Relaxed surfaces of SbNb5Na6F36 (P1)

Miller indices refer to the conventional cell with roughly a = 9.2 Å, b = 9.2 Å, c = 9.9 Å, alpha = 99.0°, beta = 71.8°, gamma = 120.0°. A slab's termination, or an adsorbate's site, needn't be the most stable one. Unless it was free, the lattice is the bulk crystal's, which may come from another functional.

A (001) slab (72 F, 12 Na, 10 Nb and 2 Sb atoms), relaxed in r2SCAN+rVV10 with the first 42 atoms held:
96
Lattice="9.2618 0 0 -4.631 8.023 0 0 0 31.1135" pbc="T T F"
F 3.093 1.54 12.149
F -0.205 1.907 12.13
F 6.39 1.903 12.13
F -1.545 4.214 12.133
F 1.76 4.573 12.14
F 4.431 4.58 12.136
F 3.091 6.89 12.136
F -2.869 7.252 12.15
F -0.203 7.255 12.152
Sb 3.093 0.001 13.376
Nb -1.54 2.673 13.398
Nb 3.095 5.349 13.402
F 1.687 0.811 14.334
F 4.496 0.812 14.337
F 7.725 1.065 14.323
F -0.149 3.481 14.323
F 6.329 3.473 14.328
F 3.099 3.743 14.33
F 1.702 6.151 14.328
F 4.485 6.156 14.329
F -1.537 6.403 14.337
F 6.179 1.606 16.796
F 0.167 1.869 16.777
F 2.962 1.869 16.798
F 1.561 4.281 16.777
F 4.793 4.549 16.794
F -1.686 4.552 16.791
F -3.087 6.968 16.812
F 0.157 7.205 16.816
F 2.945 7.219 16.795
Nb 1.559 2.673 17.704
Nb -3.078 5.353 17.722
Nb 1.552 8.021 17.722
F 4.853 0.769 18.995
F 7.518 0.772 18.988
F 1.554 1.135 18.973
F 0.219 3.444 18.965
F 2.885 3.45 18.974
F 6.187 3.807 18.983
F -1.741 6.121 18.988
F 4.846 6.114 18.991
F 1.563 6.485 18.996
F 3.092 1.595 7.538
F -0.153 1.878 7.517
F 6.345 1.879 7.513
F -1.535 4.273 7.516
F 1.71 4.551 7.533
F 4.472 4.554 7.532
F 3.089 6.945 7.534
F -2.92 7.223 7.54
F -0.155 7.225 7.537
Nb -1.536 2.676 8.444
Nb 3.09 5.349 8.464
Nb -1.537 8.022 8.466
F 1.76 0.768 9.717
F 4.427 0.771 9.715
F 7.725 1.135 9.691
F -0.203 3.448 9.693
F 6.389 3.446 9.69
F 3.093 3.806 9.709
F 1.754 6.118 9.71
F 4.427 6.122 9.709
F -1.534 6.483 9.717
Na 6.191 0.006 10.924
Na 9.256 0.007 10.928
Na 1.538 2.68 10.926
Na 4.648 2.682 10.926
Na -3.082 5.337 10.923
Na 0.006 5.335 10.934
Na 0.02 0.005 20.206
Na 3.087 0.006 20.208
Na -1.521 2.681 20.206
Na 4.631 2.682 20.202
Na 0.013 5.336 20.203
Na 3.099 5.336 20.217
F 6.185 1.526 21.424
F 0.225 1.905 21.409
F 2.886 1.908 21.408
F 1.553 4.21 21.412
F -1.741 4.579 21.415
F 4.855 4.575 21.417
F -3.077 6.887 21.415
F 0.235 7.261 21.425
F 2.875 7.264 21.428
Sb 6.183 0.003 22.631
Nb 1.556 2.672 22.67
Nb -3.074 5.348 22.674
F 4.796 0.803 23.578
F 7.566 0.804 23.583
F 1.558 1.071 23.585
F 0.172 3.47 23.591
F 2.941 3.472 23.588
F 6.19 3.75 23.593
F -1.691 6.148 23.591
F 4.802 6.146 23.59
F 1.553 6.427 23.583

A (001) slab (108 F, 18 Na, 15 Nb and 3 Sb atoms), relaxed in r2SCAN+rVV10 with the first 48 atoms held:
144
Lattice="9.2618 0 0 -4.631 8.023 0 0 0 40.48" pbc="T T F"
F 6.179 1.606 16.796
F 0.167 1.869 16.777
F 2.962 1.869 16.798
F 1.561 4.281 16.777
F 4.793 4.549 16.794
F -1.686 4.552 16.791
F -3.087 6.968 16.812
F 0.157 7.205 16.816
F 2.945 7.219 16.795
Nb 1.559 2.673 17.704
Nb -3.078 5.353 17.722
Nb 1.552 8.021 17.722
F 4.853 0.769 18.995
F 7.518 0.772 18.988
F 1.554 1.135 18.973
F 0.219 3.444 18.965
F 2.885 3.45 18.974
F 6.187 3.807 18.983
F -1.741 6.121 18.988
F 4.846 6.114 18.991
F 1.563 6.485 18.996
Na 0.02 0.006 20.233
Na 3.088 0.007 20.24
Na -1.521 2.682 20.236
Na 4.631 2.682 20.234
Na 0.013 5.337 20.231
Na 3.098 5.335 20.247
F 6.186 1.54 21.516
F 0.221 1.903 21.497
F 2.888 1.907 21.497
F 1.548 4.214 21.499
F -1.738 4.58 21.503
F 4.853 4.573 21.506
F -3.078 6.89 21.502
F 0.224 7.252 21.516
F 2.89 7.255 21.518
Sb 6.186 0.001 22.743
Nb 1.553 2.673 22.765
Nb -3.074 5.349 22.769
F 4.78 0.811 23.7
F 7.589 0.812 23.703
F 1.556 1.065 23.69
F 0.16 3.473 23.695
F 2.944 3.481 23.689
F 6.192 3.743 23.697
F -1.684 6.156 23.695
F 4.795 6.151 23.695
F 1.556 6.403 23.703
F 3.098 1.595 7.706
F -0.15 1.873 7.686
F 6.348 1.874 7.684
F -1.531 4.267 7.684
F 1.717 4.548 7.703
F 4.479 4.55 7.703
F 3.096 6.941 7.702
F -2.914 7.223 7.706
F -0.15 7.225 7.705
Nb -1.532 2.672 8.614
Nb 3.097 5.347 8.633
Nb -1.532 8.022 8.633
F 1.765 0.768 9.885
F 4.432 0.769 9.884
F 7.729 1.131 9.861
F -0.197 3.443 9.861
F 6.395 3.444 9.86
F 3.099 3.804 9.879
F 1.76 6.118 9.879
F 4.434 6.121 9.878
F -1.531 6.482 9.883
Na 0 0.005 11.098
Na 6.195 0.004 11.097
Na 1.546 2.677 11.098
Na 4.654 2.68 11.097
Na -3.076 5.337 11.094
Na 0.011 5.333 11.098
F 3.102 1.521 12.313
F -0.205 1.907 12.297
F 6.402 1.905 12.297
F -1.536 4.206 12.296
F 1.77 4.578 12.305
F 4.431 4.582 12.303
F 3.097 6.883 12.305
F -2.852 7.26 12.313
F -0.214 7.257 12.314
Sb -1.532 8.021 13.519
Nb -1.534 2.674 13.56
Nb 3.1 5.347 13.566
F 1.707 0.805 14.456
F 4.492 0.797 14.459
F 7.728 1.065 14.462
F -0.139 3.481 14.458
F 6.334 3.478 14.461
F 3.103 3.736 14.463
F 1.706 6.15 14.467
F 4.492 6.153 14.467
F -1.537 6.414 14.459
F 0.01 1.597 26.028
F 3.261 1.873 26.013
F 6.048 1.875 26.037
F 4.649 4.277 26.016
F -1.38 4.557 26.03
F 1.393 4.553 26.026
F -3.236 7.215 26.031
F 0.003 6.965 26.051
F 3.247 7.206 26.053
Nb 4.648 2.674 26.936
Nb 0.01 5.355 26.952
Nb -4.623 8.019 26.95
F 1.343 0.769 28.198
F 7.943 0.77 28.204
F 4.642 1.136 28.185
F 3.309 3.444 28.179
F 5.971 3.451 28.19
F 0.011 3.808 28.194
F -1.326 6.115 28.206
F 1.347 6.118 28.201
F 4.649 6.486 28.209
Na 3.107 0.006 29.415
Na 6.176 0.006 29.418
Na -1.543 2.682 29.414
Na 1.565 2.68 29.412
Na -3.076 5.337 29.428
Na 3.101 5.336 29.415
F 0.012 1.526 30.632
F 3.31 1.906 30.618
F 5.971 1.907 30.619
F 4.639 4.21 30.624
F -1.319 4.576 30.63
F 1.346 4.578 30.625
F 0.011 6.887 30.626
F -3.298 7.264 30.637
F 3.324 7.262 30.633
Sb 0.01 0.003 31.84
Nb 4.64 2.672 31.881
Nb 0.015 5.348 31.886
F 1.393 0.805 32.791
F 7.885 0.804 32.786
F 4.641 1.07 32.795
F 3.255 3.469 32.801
F 6.025 3.471 32.8
F 0.017 3.752 32.806
F -1.369 6.147 32.804
F 1.4 6.149 32.8
F 4.641 6.428 32.791
